Relaxed structures: Cmcm Hf3AlN(021) on P-421m BaS3(100)

4 cells of Hf3AlN(021) on 5 of BaS3(100), with [100] along [010]; the film is strained by +4.2% and −0.8% in the plane and −1.3% along its normal. The learned potential PET-MAD placed the film on the substrate, for up to three pairs of terminations. DFT then relaxed up to 6 Å on each side of the interface, with the rest of the substrate held and the rest of the film rigid, and the same atoms of each slab alone.

The interface (24 Al, 30 Ba, 72 Hf, 24 N and 90 S atoms), relaxed in r2SCAN+rVV10:
240
Lattice="0 6.8689 0 -20.819 0 0 0 0 48" pbc="T T F"
S -18.683 1.434 6.597
S -14.52 1.434 6.597
S -10.356 1.434 6.597
S -6.192 1.434 6.597
S -2.028 1.434 6.597
S -17.564 0.137 7.733
S -13.4 0.137 7.733
S -9.236 0.137 7.733
S -5.072 0.137 7.733
S -0.909 0.137 7.733
Ba -16.675 3.363 8.068
Ba -12.511 3.363 8.068
Ba -8.347 3.363 8.068
Ba -4.184 3.363 8.068
Ba -0.02 3.363 8.068
S -18.682 5.71 8.983
S -14.518 5.71 8.983
S -10.354 5.71 8.983
S -6.19 5.71 8.983
S -2.027 5.71 8.983
S -18.831 2.168 10.139
S -14.668 2.168 10.139
S -10.504 2.168 10.139
S -6.34 2.168 10.139
S -2.176 2.168 10.139
Ba -16.683 6.821 11.298
Ba -12.519 6.821 11.298
Ba -8.355 6.821 11.298
Ba -4.191 6.821 11.298
Ba -0.027 6.821 11.298
S -19.963 3.409 11.366
S -15.799 3.409 11.366
S -11.635 3.409 11.366
S -7.471 3.409 11.366
S -3.308 3.409 11.366
S -18.833 4.665 12.559
S -14.669 4.665 12.559
S -10.505 4.665 12.559
S -6.341 4.665 12.559
S -2.177 4.665 12.559
S -18.642 1.231 13.531
S -14.478 1.231 13.531
S -10.314 1.231 13.531
S -6.15 1.231 13.531
S -1.987 1.231 13.531
S -17.519 0 14.762
S -13.355 0 14.762
S -9.191 0 14.762
S -5.028 0 14.762
S -0.864 0 14.762
Ba -16.655 3.434 14.762
Ba -12.491 3.434 14.762
Ba -8.328 3.434 14.762
Ba -4.164 3.434 14.762
Ba 0 3.434 14.762
S -18.642 5.638 15.993
S -14.478 5.638 15.993
S -10.314 5.638 15.993
S -6.15 5.638 15.993
S -1.987 5.638 15.993
S -18.833 2.204 16.966
S -14.669 2.204 16.966
S -10.505 2.204 16.966
S -6.341 2.204 16.966
S -2.177 2.204 16.966
Ba -16.655 0 18.197
Ba -12.491 0 18.197
Ba -8.328 0 18.197
Ba -4.164 0 18.197
Ba 0 0 18.197
S -19.955 3.434 18.197
S -15.791 3.434 18.197
S -11.628 3.434 18.197
S -7.464 3.434 18.197
S -3.3 3.434 18.197
S -18.833 4.665 19.427
S -14.669 4.665 19.427
S -10.505 4.665 19.427
S -6.341 4.665 19.427
S -2.177 4.665 19.427
S -18.642 1.231 20.4
S -14.478 1.231 20.4
S -10.314 1.231 20.4
S -6.15 1.231 20.4
S -1.987 1.231 20.4
Ba -12.56 3.461 21.542
S -5.026 6.803 21.52
S -13.25 0.065 21.585
Ba -8.255 3.426 21.616
Ba -16.591 3.461 21.571
S -17.568 6.815 21.631
S -0.875 6.841 21.614
Ba -4.158 3.357 21.688
S -9.245 6.835 21.668
Ba -0.123 3.399 21.773
S -6.104 5.545 22.797
S -1.99 5.632 22.9
S -14.253 5.66 22.903
S -18.662 5.619 22.978
S -10.386 5.691 23.005
S -6.45 2.467 23.741
S -14.653 2.529 23.787
S -2.145 2.404 23.872
Ba -4.348 0.589 24.537
Ba -16.444 0.262 24.601
Ba -8.099 0.184 24.816
Ba -12.432 0.804 24.82
Ba -0.242 0.332 24.949
S -19.451 3.023 24.999
S -9.84 2.626 25.335
S -20.591 3.92 26.566
S -13.895 5.582 26.759
S -3.199 3.474 26.922
S -15.656 1.939 27.039
S -6.372 5.307 27.036
S -2.837 0.049 27.079
S -6.465 1.776 27.131
S -12.341 3.158 27.249
S -18.166 6.714 27.191
Al -9.938 2.985 27.521
S -10.284 0.217 28.084
Hf -14.643 3.637 28.446
Hf -4.269 5.19 28.425
Hf -14.613 0.166 28.537
Hf -4.241 1.821 28.47
Al -19.487 3.427 28.513
Al -19.704 0.245 28.737
Hf -1.512 3.516 28.737
Al -9.126 5.147 28.759
Hf -11.967 5.244 28.763
Hf -6.899 3.516 28.921
Hf -6.861 0.092 28.983
Hf -17.276 1.828 29.014
Hf -17.348 5.237 29.08
Hf -1.664 0.048 29.172
Hf -12.072 1.727 29.203
N -16.244 0.146 29.995
N -16.198 3.515 29.991
N -5.817 5.247 30.025
N -5.842 1.792 30.055
Hf -9.853 0.129 30.792
Hf -20.326 1.875 30.814
Hf -9.931 3.471 30.78
Hf -20.298 5.203 30.794
Hf -4.637 0.074 30.993
Hf -15.022 1.834 31.028
Al -2.423 1.964 31.011
Hf -4.779 3.524 30.996
Al -2.409 5.056 31.026
Hf -15.139 5.267 31.012
Al -12.829 3.666 31.057
Al -12.847 6.806 31.068
Hf -17.785 0.12 31.602
Hf -7.339 1.796 31.626
Hf -17.732 3.502 31.648
Hf -7.398 5.245 31.567
N -19.918 0.084 32.256
N -9.492 1.799 32.261
N -19.894 3.532 32.283
N -9.522 5.234 32.263
Hf -1.266 0.088 32.929
Hf -11.661 1.806 32.936
Hf -11.609 5.237 33.031
Hf -1.204 3.517 33.057
Al -6.154 0.067 33.47
Al -16.557 1.794 33.482
Al -6.166 3.535 33.483
Al -16.568 5.251 33.489
Hf -14.312 0.091 33.645
Hf -3.903 1.808 33.645
Hf -14.312 3.525 33.645
Hf -3.903 5.242 33.645
Hf -9.075 0.088 33.697
Hf -19.485 1.805 33.697
Hf -9.075 3.522 33.697
Hf -19.485 5.24 33.697
N -2.798 0.086 34.636
N -13.207 1.803 34.636
N -2.798 3.52 34.636
N -13.207 5.237 34.636
Hf -17.339 0.079 35.565
Hf -12.096 0.083 35.62
Hf -6.93 1.797 35.565
Hf -1.687 1.8 35.62
Hf -17.339 3.514 35.565
Hf -12.096 3.518 35.62
Hf -6.93 5.231 35.565
Hf -1.687 5.235 35.62
Al -20.25 0.089 35.824
Al -9.84 1.806 35.824
Al -20.25 3.523 35.824
Al -9.84 5.24 35.824
Hf -4.362 0.08 36.26
Hf -14.772 1.798 36.26
Hf -4.362 3.515 36.26
Hf -14.772 5.232 36.26
N -6.47 0.079 36.997
N -16.88 1.796 36.997
N -6.47 3.513 36.997
N -16.88 5.231 36.997
Hf -8.606 0.084 37.672
Hf -19.016 1.801 37.672
Hf -8.606 3.519 37.672
Hf -19.016 5.236 37.672
Al -13.559 0.08 38.173
Al -3.149 1.798 38.173
Al -13.559 3.515 38.173
Al -3.149 5.232 38.173
Hf -0.879 0.083 38.332
Hf -11.289 1.8 38.332
Hf -0.879 3.517 38.332
Hf -11.289 5.234 38.332
Hf -16.491 0.082 38.425
Hf -6.082 1.799 38.425
Hf -16.491 3.517 38.425
Hf -6.082 5.234 38.425
N -10.117 0.083 39.271
N -20.526 1.8 39.271
N -10.117 3.517 39.271
N -20.526 5.235 39.271
Hf -19.452 0.082 40.243
Hf -9.042 1.799 40.243
Hf -19.452 3.516 40.243
Hf -9.042 5.234 40.243
Hf -3.816 0.08 40.511
Hf -14.226 1.798 40.511
Hf -3.816 3.515 40.511
Hf -14.226 5.232 40.511
Al -6.787 0.081 40.653
Al -17.196 1.798 40.653
Al -6.787 3.516 40.653
Al -17.196 5.233 40.653
Hf -11.632 0.082 40.921
Hf -1.223 1.8 40.921
Hf -11.632 3.517 40.921
Hf -1.223 5.234 40.921
N -13.584 0.081 41.424
N -3.175 1.798 41.424
N -13.584 3.515 41.424
N -3.175 5.232 41.424

The strained slab of Cmcm Hf3AlN(021) alone (24 Al, 72 Hf and 24 N atoms), relaxed in r2SCAN+rVV10:
120
Lattice="0 6.8689 0 -20.819 0 0 0 0 26.88" pbc="T T F"
Hf -14.581 0.106 6.933
Hf -4.177 1.813 6.929
Hf -14.589 3.534 6.927
Hf -4.175 5.26 6.93
Al -19.447 0.105 7.153
Al -9.037 1.827 7.154
Al -19.447 3.533 7.154
Al -9.038 5.246 7.153
Hf -6.791 0.102 7.525
Hf -1.655 0.107 7.528
Hf -17.197 1.818 7.525
Hf -12.065 1.839 7.528
Hf -6.786 3.537 7.526
Hf -1.658 3.533 7.529
Hf -12.067 5.236 7.528
Hf -17.199 5.255 7.526
N -16.124 0.102 8.476
N -5.714 1.819 8.476
N -16.124 3.537 8.476
N -5.714 5.254 8.476
Hf -9.908 0.102 9.302
Hf -20.323 1.819 9.306
Hf -9.916 3.536 9.307
Hf -20.32 5.254 9.304
Hf -4.627 0.102 9.517
Hf -15.036 1.82 9.517
Hf -4.625 3.537 9.516
Hf -15.036 5.254 9.516
Al -12.792 0.103 9.588
Al -2.385 1.819 9.598
Al -12.797 3.537 9.605
Al -2.384 5.255 9.594
Hf -17.737 0.102 10.067
Hf -7.327 1.818 10.067
Hf -17.736 3.536 10.067
Hf -7.327 5.254 10.067
N -19.874 0.102 10.758
N -9.465 1.819 10.758
N -19.875 3.537 10.758
N -9.465 5.254 10.758
Hf -1.194 0.102 11.502
Hf -11.604 1.817 11.502
Hf -1.194 3.538 11.502
Hf -11.604 5.257 11.502
Al -6.137 0.101 11.961
Al -16.547 1.818 11.961
Al -6.137 3.535 11.96
Al -16.547 5.252 11.96
Hf -14.274 0.106 12.149
Hf -3.865 1.823 12.149
Hf -14.274 3.541 12.149
Hf -3.865 5.258 12.149
Hf -9.037 0.103 12.202
Hf -19.447 1.821 12.202
Hf -9.037 3.538 12.202
Hf -19.447 5.255 12.202
N -2.76 0.101 13.14
N -13.169 1.819 13.14
N -2.76 3.536 13.14
N -13.169 5.253 13.14
Hf -17.302 0.095 14.07
Hf -12.058 0.099 14.124
Hf -6.892 1.812 14.07
Hf -1.649 1.816 14.124
Hf -17.302 3.53 14.07
Hf -12.058 3.533 14.124
Hf -6.892 5.247 14.07
Hf -1.649 5.25 14.124
Al -20.212 0.104 14.329
Al -9.802 1.822 14.329
Al -20.212 3.539 14.329
Al -9.802 5.256 14.329
Hf -4.324 0.096 14.764
Hf -14.734 1.813 14.764
Hf -4.324 3.53 14.764
Hf -14.734 5.248 14.764
N -6.433 0.095 15.502
N -16.842 1.812 15.502
N -6.433 3.529 15.502
N -16.842 5.246 15.502
Hf -8.569 0.1 16.176
Hf -18.978 1.817 16.176
Hf -8.569 3.534 16.176
Hf -18.978 5.251 16.176
Al -13.521 0.096 16.677
Al -3.111 1.813 16.677
Al -13.521 3.53 16.677
Al -3.111 5.248 16.677
Hf -0.841 0.098 16.837
Hf -11.251 1.815 16.837
Hf -0.841 3.533 16.837
Hf -11.251 5.25 16.837
Hf -16.453 0.098 16.93
Hf -6.044 1.815 16.93
Hf -16.453 3.532 16.93
Hf -6.044 5.249 16.93
N -10.079 0.099 17.776
N -20.489 1.816 17.776
N -10.079 3.533 17.776
N -20.489 5.25 17.776
Hf -19.414 0.098 18.748
Hf -9.004 1.815 18.748
Hf -19.414 3.532 18.748
Hf -9.004 5.249 18.748
Hf -3.779 0.096 19.016
Hf -14.188 1.813 19.016
Hf -3.779 3.53 19.016
Hf -14.188 5.248 19.016
Al -6.749 0.097 19.158
Al -17.158 1.814 19.158
Al -6.749 3.531 19.158
Al -17.158 5.248 19.158
Hf -11.594 0.098 19.426
Hf -1.185 1.815 19.426
Hf -11.594 3.532 19.426
Hf -1.185 5.25 19.426
N -13.547 0.096 19.928
N -3.137 1.813 19.928
N -13.547 3.531 19.928
N -3.137 5.248 19.928

The interface (24 Al, 30 Ba, 72 Hf, 24 N and 90 S atoms), relaxed in r2SCAN+rVV10:
240
Lattice="0 6.8689 0 -20.819 0 0 0 0 48" pbc="T T F"
S -18.683 1.434 7.064
S -14.52 1.434 7.064
S -10.356 1.434 7.064
S -6.192 1.434 7.064
S -2.028 1.434 7.064
S -17.564 0.137 8.2
S -13.4 0.137 8.2
S -9.236 0.137 8.2
S -5.072 0.137 8.2
S -0.909 0.137 8.2
Ba -16.675 3.363 8.535
Ba -12.511 3.363 8.535
Ba -8.347 3.363 8.535
Ba -4.184 3.363 8.535
Ba -0.02 3.363 8.535
S -18.682 5.71 9.45
S -14.518 5.71 9.45
S -10.354 5.71 9.45
S -6.19 5.71 9.45
S -2.027 5.71 9.45
S -18.831 2.168 10.606
S -14.668 2.168 10.606
S -10.504 2.168 10.606
S -6.34 2.168 10.606
S -2.176 2.168 10.606
S -19.963 3.409 11.833
S -15.799 3.409 11.833
S -11.635 3.409 11.833
S -7.471 3.409 11.833
S -3.308 3.409 11.833
Ba -16.683 6.821 11.765
Ba -12.519 6.821 11.765
Ba -8.355 6.821 11.765
Ba -4.191 6.821 11.765
Ba -0.027 6.821 11.765
S -18.833 4.665 13.026
S -14.669 4.665 13.026
S -10.505 4.665 13.026
S -6.341 4.665 13.026
S -2.177 4.665 13.026
S -18.642 1.231 13.999
S -14.478 1.231 13.999
S -10.314 1.231 13.999
S -6.15 1.231 13.999
S -1.987 1.231 13.999
S -17.519 0 15.229
S -13.355 0 15.229
S -9.191 0 15.229
S -5.028 0 15.229
S -0.864 0 15.229
Ba -16.655 3.434 15.229
Ba -12.491 3.434 15.229
Ba -8.328 3.434 15.229
Ba -4.164 3.434 15.229
Ba 0 3.434 15.229
S -18.642 5.638 16.46
S -14.478 5.638 16.46
S -10.314 5.638 16.46
S -6.15 5.638 16.46
S -1.987 5.638 16.46
S -18.833 2.204 17.433
S -14.669 2.204 17.433
S -10.505 2.204 17.433
S -6.341 2.204 17.433
S -2.177 2.204 17.433
Ba -16.655 0 18.664
Ba -12.491 0 18.664
Ba -8.328 0 18.664
Ba -4.164 0 18.664
Ba 0 0 18.664
S -19.955 3.434 18.664
S -15.791 3.434 18.664
S -11.628 3.434 18.664
S -7.464 3.434 18.664
S -3.3 3.434 18.664
S -18.833 4.665 19.895
S -14.669 4.665 19.895
S -10.505 4.665 19.895
S -6.341 4.665 19.895
S -2.177 4.665 19.895
S -18.642 1.231 20.867
S -14.478 1.231 20.867
S -10.314 1.231 20.867
S -6.15 1.231 20.867
S -1.987 1.231 20.867
Ba -4.249 3.4 22.033
S -0.871 6.82 22.039
S -17.465 6.854 22.006
S -4.967 6.864 22.03
Ba -20.733 3.428 22.095
Ba -8.29 3.395 22.147
S -13.359 6.829 22.051
S -9.275 6.792 22.099
Ba -16.597 3.35 22.155
Ba -12.549 3.36 22.172
S -18.494 5.553 23.294
S -14.472 5.613 23.328
S -5.994 5.605 23.34
S -2.017 5.683 23.348
S -10.406 5.599 23.391
S -6.359 2.312 24.229
S -18.893 2.546 24.42
S -14.539 2.466 24.357
S -10.519 2.328 24.813
Ba -20.578 0.23 24.997
Ba -8.21 0.157 25.116
Ba -16.672 0.614 25.083
S -3.544 3.515 25.163
S -1.509 2.892 25.297
Ba -12.747 0.311 25.367
Ba -4.109 0.479 25.351
S -11.312 3.331 26.499
S -7.861 2.546 27.11
S -1.377 5.808 27.317
S -6.101 5.978 27.341
Hf -2.734 3.573 27.507
S -15.75 5.659 27.534
S -15.739 2.326 27.605
S -19.326 4.013 27.827
N -2.978 5.64 27.993
S -19.398 0.587 28.054
N -3.483 1.83 28.143
S -9.433 5.812 28.128
N -13.167 0.435 28.261
Al -9.725 3.279 28.395
N -13.115 4.126 28.61
Hf -12.356 2.235 28.821
Hf -7.296 0.738 28.908
Hf -17.74 2.309 28.942
Hf -7.062 4.091 28.875
Hf -17.711 5.715 28.938
Hf -2.153 0.61 28.995
Hf -12.074 5.765 28.969
Al -0.147 2.661 29.081
Al -20.739 5.498 29.209
Hf -14.983 0.581 29.333
Al -10.081 0.835 29.345
Hf -14.983 3.975 29.419
Hf -4.592 5.624 29.452
Hf -4.627 2.383 29.74
N -17.189 0.561 30.221
N -17.181 4.031 30.244
N -6.786 2.34 30.263
N -6.821 5.782 30.3
Hf -19.441 0.588 30.932
Hf -8.989 5.656 30.971
Hf -8.878 2.412 31.124
Hf -19.305 4.019 31.111
Al -3.461 0.515 31.444
Al -13.886 2.235 31.407
Al -13.876 5.774 31.43
Al -3.427 4.082 31.508
Hf -11.596 0.568 31.717
Hf -6.339 0.564 31.697
Hf -16.757 2.272 31.687
Hf -1.221 2.295 31.691
Hf -11.61 3.998 31.697
Hf -6.339 4.067 31.742
Hf -1.169 5.749 31.696
Hf -16.739 5.755 31.69
N -0.085 0.602 32.614
N -10.496 2.296 32.682
N -0.079 4.018 32.659
N -10.475 5.73 32.659
Hf -14.621 0.584 33.577
Hf -9.378 0.587 33.632
Hf -19.788 2.305 33.632
Hf -4.212 2.301 33.577
Hf -14.621 4.018 33.577
Hf -9.378 4.022 33.632
Hf -19.788 5.739 33.632
Hf -4.212 5.735 33.577
Al -17.532 0.593 33.836
Al -7.122 2.31 33.836
Al -17.532 4.027 33.836
Al -7.122 5.745 33.836
Hf -1.644 0.585 34.271
Hf -12.054 2.302 34.271
Hf -1.644 4.019 34.271
Hf -12.054 5.736 34.271
N -3.773 0.586 34.997
N -14.182 2.303 34.997
N -3.773 4.021 34.997
N -14.182 5.738 34.997
Hf -5.9 0.593 35.72
Hf -16.31 2.311 35.72
Hf -5.9 4.028 35.72
Hf -16.31 5.745 35.72
Al -10.826 0.586 36.15
Al -0.416 2.303 36.15
Al -10.826 4.021 36.15
Al -0.416 5.738 36.15
Hf -18.972 0.595 36.36
Hf -13.726 0.589 36.399
Hf -8.562 2.312 36.36
Hf -3.317 2.306 36.399
Hf -18.972 4.029 36.36
Hf -13.726 4.023 36.399
Hf -8.562 5.747 36.36
Hf -3.317 5.741 36.399
N -7.465 0.592 37.34
N -17.874 2.309 37.34
N -7.465 4.026 37.34
N -17.874 5.743 37.34
Hf -1.196 0.589 38.259
Hf -11.605 2.306 38.259
Hf -1.196 4.024 38.259
Hf -11.605 5.741 38.259
Hf -16.773 0.592 38.409
Hf -6.364 2.309 38.409
Hf -16.773 4.026 38.409
Hf -6.364 5.743 38.409
Al -4.115 0.59 38.485
Al -14.525 2.307 38.485
Al -4.115 4.025 38.485
Al -14.525 5.742 38.485
Hf -9.045 0.592 38.93
Hf -19.454 2.309 38.93
Hf -9.045 4.026 38.93
Hf -19.454 5.743 38.93
N -11.139 0.591 39.686
N -0.729 2.308 39.686
N -11.139 4.025 39.686
N -0.729 5.742 39.686
Hf -13.274 0.589 40.363
Hf -2.865 2.306 40.363
Hf -13.274 4.023 40.363
Hf -2.865 5.74 40.363
Al -18.267 0.587 40.978
Hf -5.51 0.587 40.984
Hf -15.919 2.304 40.984
Al -7.858 2.304 40.978
Al -18.267 4.022 40.978
Hf -5.51 4.022 40.984
Hf -15.919 5.739 40.984
Al -7.858 5.739 40.978
Hf -0.373 0.593 41.053
Hf -10.783 2.311 41.053
Hf -0.373 4.028 41.053
Hf -10.783 5.745 41.053

The strained slab of Cmcm Hf3AlN(021) alone (24 Al, 72 Hf and 24 N atoms), relaxed in r2SCAN+rVV10:
120
Lattice="0 6.8689 0 -20.819 0 0 0 0 25.92" pbc="T T F"
N -13.4 0.532 6.625
N -2.992 2.246 6.624
N -13.401 3.957 6.624
N -2.99 5.677 6.625
Hf -2.005 0.528 7.106
Hf -12.405 2.245 7.109
Hf -2 3.962 7.108
Hf -12.419 5.679 7.105
Al -10.01 0.498 7.316
Hf -7.156 0.525 7.286
Al -20.42 2.235 7.316
Hf -17.566 2.244 7.286
Al -10.011 3.99 7.316
Hf -7.156 3.966 7.286
Al -20.42 5.689 7.316
Hf -17.565 5.681 7.286
Hf -15.045 0.53 7.813
Hf -4.636 2.246 7.811
Hf -15.045 3.96 7.812
Hf -4.635 5.679 7.814
N -17.211 0.529 8.603
N -6.805 2.246 8.599
N -17.213 3.963 8.601
N -6.799 5.68 8.605
Hf -19.306 0.528 9.396
Hf -8.903 2.245 9.387
Hf -19.309 3.963 9.392
Hf -8.893 5.68 9.401
Al -3.414 0.527 9.744
Al -13.823 2.244 9.744
Al -3.414 3.96 9.744
Al -13.824 5.678 9.743
Hf -11.54 0.526 9.957
Hf -6.316 0.531 10.038
Hf -16.725 2.247 10.038
Hf -1.13 2.244 9.957
Hf -11.54 3.962 9.957
Hf -6.316 3.963 10.038
Hf -16.725 5.681 10.038
Hf -1.13 5.679 9.957
N -0.071 0.527 10.954
N -10.48 2.245 10.953
N -0.071 3.962 10.953
N -10.48 5.679 10.955
Hf -14.598 0.524 11.885
Hf -9.354 0.528 11.94
Hf -19.764 2.245 11.94
Hf -4.188 2.241 11.885
Hf -14.598 3.958 11.885
Hf -9.354 3.962 11.94
Hf -19.764 5.679 11.94
Hf -4.188 5.676 11.885
Al -17.508 0.533 12.144
Al -7.098 2.25 12.144
Al -17.508 3.968 12.144
Al -7.098 5.685 12.144
Hf -1.621 0.525 12.58
Hf -12.03 2.242 12.58
Hf -1.621 3.959 12.58
Hf -12.03 5.677 12.58
N -3.749 0.526 13.306
N -14.158 2.244 13.306
N -3.749 3.961 13.306
N -14.158 5.678 13.306
Hf -5.877 0.534 14.028
Hf -16.286 2.251 14.028
Hf -5.877 3.968 14.028
Hf -16.286 5.685 14.028
Al -10.802 0.526 14.459
Al -0.392 2.244 14.459
Al -10.802 3.961 14.459
Al -0.392 5.678 14.459
Hf -18.948 0.535 14.669
Hf -13.703 0.529 14.707
Hf -3.293 2.247 14.707
Hf -8.539 2.252 14.669
Hf -18.948 3.97 14.669
Hf -13.703 3.964 14.707
Hf -8.539 5.687 14.669
Hf -3.293 5.681 14.707
N -7.441 0.532 15.649
N -17.85 2.249 15.649
N -7.441 3.966 15.649
N -17.85 5.683 15.649
Hf -1.172 0.53 16.568
Hf -11.582 2.247 16.568
Hf -1.172 3.964 16.568
Hf -11.582 5.681 16.568
Hf -16.75 0.532 16.717
Hf -6.34 2.249 16.717
Hf -16.75 3.966 16.717
Hf -6.34 5.684 16.717
Al -4.092 0.531 16.793
Al -14.501 2.248 16.793
Al -4.092 3.965 16.793
Al -14.501 5.682 16.793
Hf -9.021 0.532 17.239
Hf -19.431 2.249 17.239
Hf -9.021 3.966 17.239
Hf -19.431 5.684 17.239
N -11.115 0.531 17.994
N -0.705 2.248 17.994
N -11.115 3.965 17.994
N -0.705 5.683 17.994
Hf -13.251 0.529 18.672
Hf -2.841 2.246 18.672
Hf -13.251 3.963 18.672
Hf -2.841 5.681 18.672
Al -18.244 0.527 19.286
Hf -5.486 0.528 19.292
Hf -15.895 2.245 19.292
Al -7.834 2.245 19.286
Al -18.244 3.962 19.286
Hf -5.486 3.962 19.292
Hf -15.895 5.679 19.292
Al -7.834 5.679 19.286
Hf -0.349 0.534 19.361
Hf -10.759 2.251 19.361
Hf -0.349 3.968 19.361
Hf -10.759 5.685 19.361
